Relaxed crystal structures

Rb2NaVCl6 (Fm-3m), relaxed in r2SCAN+rVV10:
{"group": "Fm-3m", "cell": {"a": 10.097}, "sites": [["Rb", "8c", 0.25, 0.25, 0.25], ["Na", "4a", 0, 0, 0], ["V", "4b", 0.5, 0.5, 0.5], ["Cl", "24e", 0.2645, 0, 0]]}

Rb2IrCl6 (Fm-3m), relaxed in r2SCAN+rVV10:
{"group": "Fm-3m", "cell": {"a": 9.767}, "sites": [["Rb", "8c", 0.25, 0.25, 0.25], ["Ir", "4a", 0, 0, 0], ["Cl", "24e", 0.2384, 0, 0]]}

Rb2NaFeCl6 (Fm-3m), relaxed in r2SCAN+rVV10:
{"group": "Fm-3m", "cell": {"a": 10.103}, "sites": [["Rb", "8c", 0.25, 0.25, 0.25], ["Na", "4a", 0, 0, 0], ["Fe", "4b", 0.5, 0.5, 0.5], ["Cl", "24e", 0.2645, 0, 0]]}

Rb2CuFeCl6 (Fm-3m), relaxed in r2SCAN+rVV10:
{"group": "Fm-3m", "cell": {"a": 9.77}, "sites": [["Rb", "8c", 0.25, 0.25, 0.25], ["Cu", "4a", 0, 0, 0], ["Fe", "4b", 0.5, 0.5, 0.5], ["Cl", "24e", 0.2532, 0, 0]]}

Rb2FeAuCl6 (I4/mmm), relaxed in r2SCAN+rVV10:
{"group": "I4/mmm", "cell": {"a": 7.275, "c": 9.756}, "sites": [["Rb", "4d", 0, 0.5, 0.25], ["Fe", "2a", 0, 0, 0], ["Au", "2b", 0, 0, 0.5], ["Cl", "4e", 0, 0, 0.2512], ["Cl", "8h", 0.2299, 0.2299, 0]]}

Rb2CdPdCl6 (Fm-3m), relaxed in r2SCAN+rVV10:
{"group": "Fm-3m", "cell": {"a": 10.154}, "sites": [["Rb", "8c", 0.25, 0.25, 0.25], ["Cd", "4a", 0, 0, 0], ["Pd", "4b", 0.5, 0.5, 0.5], ["Cl", "24e", 0.2548, 0, 0]]}

Rb2CuFeCl6 (P-3m1), relaxed in r2SCAN+rVV10:
{"group": "P-3m1", "cell": {"a": 6.927, "c": 5.86}, "sites": [["Rb", "2d", "1/3", "2/3", 0.7466], ["Fe", "1a", 0, 0, 0], ["Cu", "1b", 0, 0, 0.5], ["Cl", "6i", 0.1624, 0.8376, 0.2418]]}

Rb2CuFeCl6 (R-3m), relaxed in r2SCAN+rVV10:
{"group": "R-3m", "cell": {"a": 6.935, "c": 34.367}, "sites": [["Rb", "6c", 0, 0, 0.125], ["Rb", "6c", 0, 0, 0.291], ["Cu", "6c", 0, 0, 0.4127], ["Fe", "3a", 0, 0, 0], ["Fe", "3b", 0, 0, 0.5], ["Cl", "18h", 0.1615, 0.8385, 0.4589], ["Cl", "18h", 0.1694, 0.8306, 0.6261]]}
